Relaxed surfaces of Sr4Au7 (R-3m)

Miller indices refer to the conventional cell with roughly a = 4.7 Å, c = 44.3 Å. A slab's termination, or an adsorbate's site, needn't be the most stable one. Unless it was free, the lattice is the bulk crystal's, which may come from another functional.

A (0 1 -1 11) slab (28 Au and 16 Sr atoms), relaxed in r2SCAN+rVV10:
44
Lattice="4.7171 0 0 2.3585 21.1362 0 0 0 25.3741" pbc="T T F"
Au 2.358 2.879 7.896
Sr 4.717 20.515 8.072
Au 2.358 18.434 8.247
Sr 4.717 4.95 8.324
Sr 2.358 14.942 8.316
Au 4.717 12.835 8.502
Au 4.717 1.675 8.57
Sr 4.718 9.401 8.589
Au 2.36 7.166 8.771
Au 4.717 17.202 8.819
Au 2.359 11.626 9.133
Au 2.359 20.656 10.266
Au 4.717 15.065 10.529
Au 2.359 9.38 10.725
Sr 2.357 1.919 10.908
Au 4.716 4.068 11.334
Sr 2.358 17.433 11.256
Au 4.717 19.822 11.4
Sr 4.717 11.809 11.526
Au 2.359 14.157 11.604
Sr 2.358 6.211 11.781
Au 4.718 8.569 11.872
Au 4.716 18.075 13.503
Sr 2.359 20.433 13.593
Au 2.358 12.487 13.77
Sr 4.717 14.835 13.848
Au 2.36 1.44 14.04
Au 4.717 6.822 13.974
Sr 2.36 9.211 14.118
Sr 4.718 3.589 14.467
Au 2.358 17.264 14.649
Au 4.717 11.579 14.845
Au 2.358 5.988 15.108
Au 2.359 15.018 16.241
Au 4.717 9.442 16.555
Au 2.357 19.478 16.603
Au 2.359 3.833 16.804
Sr 4.716 17.243 16.785
Au 4.717 13.809 16.872
Sr 2.358 0.558 17.05
Au 2.359 8.21 17.127
Sr 2.359 11.702 17.058
Sr 4.718 6.129 17.303
Au 4.718 2.629 17.478

A (1 0 -1 10) slab (56 Au and 32 Sr atoms), relaxed in r2SCAN+rVV10:
88
Lattice="9.4342 0 0 0 20.194 0 0 0 27.4666" pbc="T T F"
Au 0 16.491 8.221
Sr 4.717 19.795 8.496
Au 2.341 1.496 8.632
Au 7.093 1.496 8.632
Sr 0 19.59 8.614
Au 0 7.276 8.732
Sr 2.204 5.009 9.026
Sr 7.231 5.009 9.026
Au 4.717 6.971 9.144
Au 4.717 2.761 9.199
Au 0 2.683 9.315
Sr 4.717 10.565 9.376
Au 2.36 12.751 9.375
Au 7.075 12.751 9.375
Sr 0 10.687 9.511
Au 2.373 8.286 9.63
Au 7.061 8.286 9.63
Au 0 14.061 9.82
Sr 2.521 16.172 9.978
Sr 6.913 16.172 9.978
Au 4.717 13.754 10.276
Au 2.412 19.357 10.606
Au 7.022 19.357 10.606
Au 4.717 4.748 11.084
Au 0 4.258 11.542
Sr 2.564 2.219 11.649
Sr 6.87 2.219 11.649
Au 2.358 10.12 11.657
Au 7.076 10.12 11.657
Sr 0 7.644 11.876
Au 0 15.726 12.022
Sr 4.717 7.868 12.128
Au 2.361 5.422 12.313
Au 7.073 5.422 12.313
Au 4.717 15.402 12.445
Sr 2.137 13.302 12.457
Sr 7.297 13.302 12.457
Au 4.717 11.182 12.582
Sr 4.717 18.776 12.755
Sr 0 19.008 12.885
Au 0 10.712 12.957
Au 2.34 16.593 13.141
Au 7.094 16.593 13.141
Au 0 2.067 13.549
Au 4.717 1.599 13.917
Au 2.377 7.267 14.325
Au 7.057 7.267 14.325
Au 4.717 13.148 14.51
Sr 4.717 4.852 14.581
Sr 0 5.084 14.711
Au 0 12.679 14.885
Au 0 8.458 15.022
Sr 2.58 10.558 15.009
Sr 6.854 10.558 15.009
Au 2.356 18.438 15.153
Au 7.078 18.438 15.153
Sr 0 15.992 15.339
Au 4.717 8.134 15.445
Sr 4.717 16.217 15.59
Sr 2.153 1.447 15.817
Sr 7.281 1.447 15.817
Au 2.359 13.74 15.81
Au 7.075 13.74 15.81
Au 4.717 19.602 15.925
Au 0 19.112 16.383
Au 2.305 4.504 16.86
Au 7.129 4.504 16.86
Au 0 10.106 17.19
Sr 2.196 7.688 17.488
Sr 7.238 7.688 17.488
Au 4.717 9.799 17.647
Au 2.344 15.574 17.837
Au 7.09 15.574 17.837
Sr 4.717 13.173 17.955
Au 2.358 11.109 18.091
Au 7.077 11.109 18.091
Sr 0 13.295 18.091
Au 4.717 0.984 18.151
Au 0 0.905 18.267
Au 0 16.889 18.322
Sr 2.513 18.851 18.44
Sr 6.921 18.851 18.44
Au 4.717 16.584 18.735
Au 2.376 2.17 18.835
Au 7.058 2.17 18.835
Sr 4.717 4.27 18.853
Sr 0 4.066 18.971
Au 4.717 7.369 19.246

A (1 0 -1 10) slab (28 Au and 16 Sr atoms), relaxed in r2SCAN+rVV10 with the first 19 atoms held:
44
Lattice="4.7171 0 0 0 20.194 0 0 0 26.8211" pbc="T T F"
Au 0 7.371 11.048
Sr 2.359 4.997 11.371
Au 2.359 12.906 11.525
Au 0 2.69 11.633
Sr 0 10.599 11.788
Au 2.359 8.225 12.111
Sr 2.359 16.184 12.22
Au 0 13.921 12.442
Au 2.359 19.272 13.088
Au 0 4.43 13.733
Sr 2.359 2.167 13.956
Au 2.359 10.126 14.064
Sr 0 7.752 14.388
Au 0 15.66 14.542
Au 2.359 5.445 14.65
Sr 2.359 13.354 14.804
Au 0 10.98 15.128
Sr 0 18.939 15.237
Au 2.359 16.676 15.459
Au 0 19.051 7.89
Sr 2.359 17.067 8.01
Au 2.359 4.443 8.254
Sr 0 2.321 8.358
Au 2.359 0.056 8.538
Au 0 10.015 8.692
Sr 2.359 7.889 8.812
Au 0 5.56 9.016
Sr 0 13.434 9.293
Au 2.359 11.169 9.417
Au 0 16.568 10.008
Au 2.359 1.769 10.637
Sr 0 19.654 10.958
Au 0 1.727 16.186
Sr 0 4.827 16.895
Au 2.359 7.039 16.91
Au 0 12.794 17.159
Sr 2.359 10.405 17.343
Au 0 8.29 17.476
Au 2.359 18.415 17.578
Sr 0 16.075 17.771
Au 2.359 13.927 17.91
Au 0 19.643 18.247
Sr 2.359 1.492 18.309
Au 2.359 4.599 18.8

A (1 2 -3 11) slab (56 Au and 32 Sr atoms), relaxed in r2SCAN+rVV10 with the first 36 atoms held:
88
Lattice="12.4802 0 0 -4.4572 15.9508 0 0 0 26.1694" pbc="T T F"
Au 7.132 2.221 10.919
Sr 0.891 12.273 10.882
Sr 4.457 3.989 11.04
Sr 8.914 8.12 10.957
Au 6.24 10.065 11.145
Au -1.783 14.336 11.115
Au 1.783 5.997 11.252
Au 3.566 13.848 12.03
Au -0.891 9.78 12.138
Au 7.132 5.509 12.168
Sr 0.891 15.856 12.242
Sr 8.914 11.725 12.325
Au 2.674 1.673 12.363
Sr 4.457 7.572 12.4
Sr 0 3.441 12.484
Au 1.783 9.517 12.588
Au 6.24 13.788 12.558
Au 9.806 5.449 12.695
Au -0.891 13.3 13.474
Au 2.674 4.961 13.611
Au 7.132 9.232 13.581
Sr -3.566 15.308 13.686
Au 10.697 1.125 13.806
Sr 0 7.024 13.844
Sr 4.457 11.177 13.769
Sr 8.023 2.893 13.927
Au 9.806 8.969 14.032
Au 1.783 13.24 14.002
Au 5.349 4.901 14.139
Au 7.132 12.752 14.917
Au 2.674 8.684 15.025
Au 10.697 4.413 15.055
Sr 4.457 14.76 15.129
Au 6.24 0.577 15.25
Sr 0 10.629 15.212
Sr 8.023 6.476 15.287
Au 0.033 11.931 8.04
Au 4.517 15.881 7.979
Sr 6.054 1.249 8.142
Au 8.075 7.761 8.11
Au 3.578 3.51 8.195
Sr -2.912 13.143 8.248
Au -1.745 7.073 8.328
Sr 5.118 8.976 8.29
Au 2.703 11.252 8.278
Au 7.226 15.705 8.326
Sr 0.684 4.917 8.423
Au -0.111 14.713 8.913
Au 7.907 10.569 8.986
Au 3.478 6.383 9.078
Sr 1.991 0.975 9.384
Au 11.576 2.431 9.399
Sr 0.907 8.726 9.501
Sr 5.411 12.839 9.454
Sr 9.003 4.566 9.612
Au -1.83 10.534 9.636
Au 2.618 14.623 9.553
Au 6.216 6.392 9.712
Au 3.559 10.394 10.735
Au 8.014 14.516 10.651
Au -0.899 6.251 10.814
Sr 9.658 0.407 10.903
Sr 3.713 2.392 15.267
Au 5.356 8.355 15.434
Au -2.667 12.498 15.355
Au 0.901 4.233 15.519
Au -1.736 8.215 16.533
Au 2.698 12.357 16.457
Au 6.297 4.125 16.616
Sr -0.088 14.183 16.558
Sr 3.503 5.91 16.715
Sr 8.007 10.023 16.668
Au 1.796 0.367 16.77
Sr 11.381 1.823 16.786
Au 5.436 12.366 17.091
Au 1.007 8.18 17.183
Au 9.026 4.036 17.256
Sr 8.231 13.831 17.747
Au 1.689 3.044 17.843
Au -1.821 11.675 17.842
Sr -0.654 5.606 17.921
Au 6.211 7.497 17.892
Sr 3.797 9.773 17.88
Sr 7.317 1.549 18.028
Au 5.337 15.239 17.975
Au 8.881 6.818 18.13
Au 0.839 10.988 18.06
Au 4.397 2.868 18.191

A (10-17) slab (21 Au and 12 Sr atoms), relaxed in r2SCAN+rVV10 with the first 13 atoms held:
33
Lattice="4.7171 0 0 -2.3585 17.6984 0 0 0 26.4049" pbc="T T F"
Au 0 1.911 11.309
Au 0 11.484 11.654
Sr 2.359 13.752 11.821
Au 2.359 2.756 12.385
Sr 0 5.073 12.52
Au 2.359 7.467 12.605
Au 2.359 16.647 13.202
Au 0 8.128 13.799
Sr 2.359 10.522 13.885
Au 0 12.84 14.02
Sr 0 1.844 14.584
Au 2.359 4.112 14.751
Au 2.359 13.684 15.096
Au 0 17.339 7.919
Sr 2.359 15.35 8.003
Au 0 0.673 8.88
Sr 2.359 2.95 9.141
Au 0 5.067 9.316
Au 0 14.417 9.851
Au 2.359 6.032 10.292
Sr 0 8.38 10.514
Au 2.359 10.512 10.672
Sr 0 17.339 11.105
Sr 0 15.955 15.3
Au 0 5.083 15.733
Sr 2.359 7.216 15.891
Au 0 9.563 16.113
Au 2.359 1.178 16.554
Au 2.359 10.528 17.089
Sr 0 12.645 17.264
Au 2.359 14.923 17.525
Sr 0 0.246 18.402
Au 0 15.955 18.486

A (11-20) slab (35 Au and 20 Sr atoms), relaxed in r2SCAN+rVV10:
55
Lattice="8.1702 0 0 2.7234 14.9122 0 0 0 24.8342" pbc="T T F"
Au 2.691 0.145 7.589
Au 8.203 14.767 7.589
Au 2.634 3.893 7.674
Au 5.38 4.321 7.691
Au 5.514 10.591 7.691
Au 8.26 11.019 7.674
Sr 8.057 1.946 7.887
Sr 2.837 12.966 7.887
Sr 8.175 5.801 8.004
Au 5.447 7.456 7.99
Sr 2.718 9.111 8.004
Sr 4.163 1.916 9.822
Sr 6.731 12.996 9.822
Au 1.381 0.075 10.063
Au 1.316 3.752 10.107
Au 6.737 3.847 10.059
Au 4.156 11.065 10.059
Au 9.577 11.16 10.107
Au 9.513 14.837 10.063
Sr 3.962 5.71 10.166
Au 1.362 7.456 10.245
Sr 6.931 9.202 10.166
Au 2.767 0.379 12.417
Sr 7.952 1.856 12.417
Au 2.712 3.343 12.417
Au 5.377 3.885 12.417
Sr 8.159 5.607 12.417
Au 5.447 7.456 12.417
Sr 2.735 9.305 12.417
Au 5.517 11.027 12.417
Au 8.182 11.569 12.417
Sr 2.942 13.056 12.417
Au 8.126 14.533 12.417
Au 1.362 7.456 14.589
Au 1.316 3.752 14.727
Sr 3.962 5.71 14.668
Sr 6.931 9.202 14.668
Au 9.577 11.16 14.727
Au 1.381 0.075 14.771
Au 6.737 3.847 14.775
Au 4.156 11.065 14.775
Au 9.513 14.837 14.771
Sr 4.163 1.916 15.012
Sr 6.731 12.996 15.012
Sr 8.175 5.801 16.83
Au 5.447 7.456 16.844
Sr 2.718 9.111 16.83
Sr 8.057 1.946 16.947
Sr 2.837 12.966 16.947
Au 5.38 4.321 17.143
Au 5.514 10.591 17.143
Au 2.691 0.145 17.245
Au 2.634 3.893 17.16
Au 8.26 11.019 17.16
Au 8.203 14.767 17.245

A (11-20) slab (56 Au and 32 Sr atoms), relaxed in r2SCAN+rVV10:
88
Lattice="8.1702 0 0 2.7234 14.9122 0 0 0 31.9098" pbc="T T F"
Au 2.699 0.167 7.575
Au 8.194 14.745 7.575
Au 2.634 3.89 7.676
Au 5.369 4.346 7.701
Au 5.525 10.566 7.701
Au 8.26 11.022 7.676
Sr 8.05 1.959 7.878
Au 5.447 7.456 7.941
Sr 2.844 12.953 7.878
Sr 8.168 5.811 7.98
Sr 2.726 9.102 7.98
Sr 4.159 1.93 9.831
Sr 6.735 12.982 9.831
Au 1.377 0.055 10.018
Au 9.516 14.857 10.018
Au 1.31 3.817 10.097
Au 6.74 3.884 10.066
Au 4.153 11.029 10.066
Au 9.584 11.095 10.097
Sr 3.986 5.745 10.169
Au 1.362 7.456 10.221
Sr 6.907 9.168 10.169
Au 2.755 0.354 12.356
Sr 7.992 1.879 12.375
Au 2.723 3.449 12.385
Au 5.408 3.956 12.441
Au 5.486 10.956 12.441
Au 8.171 11.463 12.385
Sr 2.901 13.033 12.375
Au 8.139 14.559 12.356
Sr 8.194 5.68 12.487
Au 5.447 7.456 12.46
Sr 2.699 9.233 12.487
Au 1.383 0.035 14.736
Au 1.379 3.815 14.748
Au 9.515 11.097 14.748
Au 9.511 14.877 14.736
Sr 4.155 1.889 14.839
Au 6.81 3.809 14.782
Sr 4.057 5.723 14.79
Au 1.362 7.456 14.814
Sr 6.837 9.19 14.79
Au 4.084 11.103 14.782
Sr 6.738 13.024 14.839
Sr 8.24 1.889 17.071
Au 2.725 3.809 17.128
Sr 8.142 5.723 17.12
Au 5.447 7.456 17.095
Sr 2.752 9.19 17.12
Au 8.169 11.103 17.128
Sr 2.653 13.024 17.071
Au 5.468 0.035 17.173
Au 5.464 3.815 17.162
Au 5.429 11.097 17.162
Au 5.426 14.877 17.173
Sr 4.109 5.68 19.423
Au 1.362 7.456 19.45
Sr 6.784 9.233 19.423
Sr 3.907 1.879 19.535
Au 6.808 3.449 19.525
Au 1.323 3.956 19.469
Au 9.571 10.956 19.469
Au 4.085 11.463 19.525
Sr 6.986 13.033 19.535
Au 6.84 0.354 19.554
Au 4.054 14.559 19.554
Sr 8.072 5.745 21.741
Au 5.447 7.456 21.689
Sr 2.822 9.168 21.741
Au 5.395 3.817 21.813
Au 2.655 3.884 21.843
Au 8.238 11.029 21.843
Au 5.499 11.095 21.813
Au 5.463 0.055 21.892
Au 5.431 14.857 21.892
Sr 8.244 1.93 22.079
Sr 2.65 12.982 22.079
Sr 4.083 5.811 23.93
Sr 6.811 9.102 23.93
Sr 3.965 1.959 24.032
Au 1.362 7.456 23.969
Sr 6.929 12.953 24.032
Au 6.719 3.89 24.233
Au 1.284 4.346 24.209
Au 9.61 10.566 24.209
Au 4.174 11.022 24.233
Au 6.785 0.167 24.335
Au 4.109 14.745 24.335

A (21-37) slab (49 Au and 28 Sr atoms), relaxed in r2SCAN+rVV10 with the first 29 atoms held:
77
Lattice="12.4802 0 0 -6.2401 15.3413 0 0 0 26.2019" pbc="T T F"
Au -3.566 10.068 11.244
Sr -0.891 12.017 11.302
Au 1.783 14.054 11.34
Au 6.24 6.402 11.6
Sr 0.891 0.786 11.898
Au 4.457 14.091 11.86
Au 3.566 2.735 11.957
Sr -0.891 8.291 12.203
Au 1.783 10.182 12.275
Au 6.24 2.983 12.426
Sr 8.914 4.874 12.499
Au 4.457 10.431 12.745
Sr 7.132 12.379 12.803
Au -2.674 14.416 12.841
Au 1.783 6.764 13.101
Sr 8.914 1.149 13.399
Au 0 14.453 13.361
Au -0.891 3.097 13.457
Sr 7.132 8.654 13.703
Au -2.674 10.545 13.776
Au 1.783 3.346 13.927
Sr 4.457 5.237 13.999
Au 0 10.794 14.245
Sr 2.674 12.742 14.304
Au 5.349 14.779 14.342
Au -2.674 7.127 14.602
Sr 4.457 1.511 14.899
Au -4.457 14.816 14.862
Au 7.132 3.46 14.958
Au 2.881 8.882 8.032
Sr -0.002 7.549 8.144
Au 5.589 9.233 8.238
Sr -4.605 11.525 8.536
Au -1.69 12.807 8.525
Au 2.723 6.055 8.695
Au 1.038 13.118 8.873
Sr 9.685 0.255 9.135
Au 0.079 1.56 9.114
Au -1.855 9.855 9.054
Au 2.799 1.894 9.441
Sr 8.228 7.647 9.417
Sr 5.141 4.179 9.642
Au 0.913 10.032 9.649
Au 6.171 13.936 9.666
Sr 3.721 11.649 9.821
Au -1.666 5.779 10.141
Au 7.938 2.517 10.323
Au -3.568 13.932 10.274
Sr 5.425 0.339 10.402
Au 10.7 2.879 10.769
Au 6.254 9.788 10.827
Sr 1.083 4.396 10.853
Sr 3.608 7.994 10.86
Sr -0.043 5.535 15.342
Sr 2.483 9.132 15.349
Au 9.792 3.74 15.375
Au 5.346 10.649 15.433
Sr -1.86 13.189 15.8
Au -4.373 11.011 15.879
Au 0.894 14.937 15.928
Au 5.232 7.749 16.061
Sr -0.155 1.879 16.381
Au 3.635 14.933 16.536
Au 2.653 3.497 16.553
Sr -1.575 9.349 16.56
Sr 7.818 5.881 16.785
Au 0.767 11.634 16.761
Au 5.421 3.673 17.148
Au 3.487 11.969 17.088
Sr 6.361 13.273 17.067
Au 2.527 0.411 17.329
Au 0.843 7.473 17.507
Au 5.256 0.721 17.676
Sr 8.171 2.003 17.665
Au 10.457 4.295 17.964
Sr 3.567 5.98 18.058
Au 0.685 4.646 18.17

A (10-11) slab (21 Au and 12 Sr atoms), relaxed in r2SCAN+rVV10:
33
Lattice="4.7171 0 0 -2.3585 14.9743 0 0 0 29.6241" pbc="T T F"
Au 0.001 10.871 7.799
Sr 2.358 13.037 8.928
Sr 2.358 9.234 9.522
Au 0 14.748 10.081
Au -0.001 11.395 10.467
Au 0 7.473 10.824
Au 0.001 4.6 11.015
Au 0 0.181 11.408
Au 2.358 11.47 11.819
Sr 2.358 2.278 12.394
Sr 2.359 6.115 12.438
Sr 0 13.457 13.02
Sr 0 9.683 13.272
Au -0.001 4.156 13.735
Au 0 0.558 14.113
Au 2.359 11.707 14.525
Au 2.359 8.044 14.812
Au 2.358 4.382 15.099
Au 2.359 0.557 15.512
Au 0.001 11.933 15.889
Sr 0 6.405 16.352
Sr 0 2.632 16.604
Sr 2.358 9.974 17.186
Sr 2.359 13.811 17.23
Au 2.359 4.618 17.805
Au 2.359 0.934 18.217
Au -0.001 11.489 18.609
Au 0 8.616 18.8
Au 0.001 4.693 19.157
Au 0 1.341 19.543
Sr 2.359 6.855 20.102
Sr 2.359 3.052 20.696
Au -0.001 5.217 21.825

A (2 1 -3 13) slab (56 Au and 32 Sr atoms), relaxed in r2SCAN+rVV10 with the first 33 atoms held:
88
Lattice="12.4802 0 0 -2.6743 16.3445 0 0 0 27.0548" pbc="T T F"
Au 3.566 1.789 11.541
Sr 8.914 3.992 11.681
Au 5.349 14.066 11.674
Sr -1.783 16.207 11.841
Au 1.783 5.96 11.926
Au 9.806 9.8 11.895
Au 6.24 2.12 11.957
Sr 2.674 12.057 12.011
Sr 7.132 7.928 12.171
Au 8.023 14.198 12.179
Au 0 10.131 12.311
Au 11.589 2.421 12.95
Sr 4.457 4.624 13.09
Au 0.891 14.698 13.082
Sr 8.914 0.495 13.25
Au 9.806 6.592 13.335
Au 5.349 10.432 13.304
Au 1.783 2.752 13.366
Sr -1.783 12.689 13.42
Sr 2.674 8.56 13.58
Au 3.566 14.83 13.587
Au 8.023 10.763 13.72
Au 7.132 3.053 14.359
Sr 0 5.256 14.499
Au 8.914 15.33 14.491
Sr 4.457 1.127 14.659
Au 5.349 7.224 14.744
Au 0.891 11.064 14.713
Au 9.806 3.384 14.774
Sr 6.24 13.321 14.828
Sr 10.697 9.192 14.989
Au -0.891 15.462 14.996
Au 3.566 11.395 15.129
Au 2.79 4.375 7.972
Au 0.109 0.072 8.977
Au 2.781 0.754 9.118
Sr 5.24 2.911 9.079
Au 1.851 12.294 9.147
Sr 7.008 15.156 9.185
Au 6.336 8.233 9.298
Sr 3.429 7.009 9.435
Au 8.993 8.884 9.441
Sr -1.095 11.089 9.358
Au 4.535 12.861 9.355
Au 10.857 4.645 9.45
Au 7.926 1.207 10.017
Au 9.709 13.645 10.041
Sr 0.982 3.267 10.218
Au 1.673 9.521 10.184
Au 10.671 1.587 10.431
Au 6.131 5.561 10.419
Sr 2.67 15.507 10.406
Sr 7.172 11.416 10.606
Au -0.04 13.705 10.68
Sr -0.853 7.371 10.785
Au 4.428 9.626 10.827
Au 2.642 3.647 15.768
Sr 7.978 5.832 15.776
Sr 0.013 1.722 15.92
Au 4.437 15.965 15.903
Au 8.91 11.87 16.028
Au 5.321 4.028 16.133
Sr 1.791 13.964 16.105
Au 0.904 7.997 16.166
Au 7.128 16.167 16.347
Sr 6.349 9.829 16.389
Au -0.882 12.151 16.46
Sr 3.42 6.369 17.181
Au 10.703 4.03 17.307
Au 2.739 0.097 17.382
Sr 7.889 2.422 17.467
Au 4.547 12.371 17.52
Au 8.993 8.215 17.593
Sr 9.796 14.719 17.688
Sr 1.765 10.655 17.803
Au 0.974 4.234 17.883
Au 5.44 0.16 18.041
Au 7.26 12.635 18.072
Sr -0.798 6.73 18.467
Au 10.57 1.118 18.631
Au 6.077 4.962 18.606
Sr 3.76 2.723 18.715
Au 8.759 5.561 18.678
Au 0.802 1.495 18.837
Sr 9.936 10.929 18.829
Au -0.091 13.082 18.913
Sr 5.519 15.077 18.886
Au 2.581 13.753 19.006

A (10-14) slab (21 Au and 12 Sr atoms), relaxed in r2SCAN+rVV10 with the first 14 atoms held:
33
Lattice="4.7171 0 0 0 15.8758 0 0 0 28.7447" pbc="T T F"
Sr 0 14.065 12.171
Au 0 4.635 12.716
Au 2.359 0.508 12.774
Sr 2.359 6.813 13.37
Sr 0 10.465 13.486
Au 0 0.894 14.083
Au 2.359 12.642 14.14
Sr 2.359 3.212 14.685
Au 0 5.446 15.319
Au 2.359 9.339 15.347
Au 0 13.233 15.374
Sr 2.359 15.467 16.008
Au 0 1.909 16.611
Au 2.359 6.036 16.553
Au 0 10.368 7.779
Sr 2.359 12.731 8.462
Au 0 14.748 9.037
Sr 2.359 9.126 9.79
Au 2.359 15.481 10.206
Au 0 11.339 10.319
Sr 0 1.855 10.915
Au 2.359 3.892 11.561
Au 0 7.883 11.57
Au 2.359 11.82 11.564
Sr 2.359 11.819 17.181
Sr 0 8.221 17.264
Au 2.359 2.55 17.823
Au 0 13.672 18.094
Sr 0 4.569 18.47
Au 0 10.953 19.088
Au 2.359 6.736 19.191
Au 0 7.524 20.359
Sr 2.359 9.524 20.623
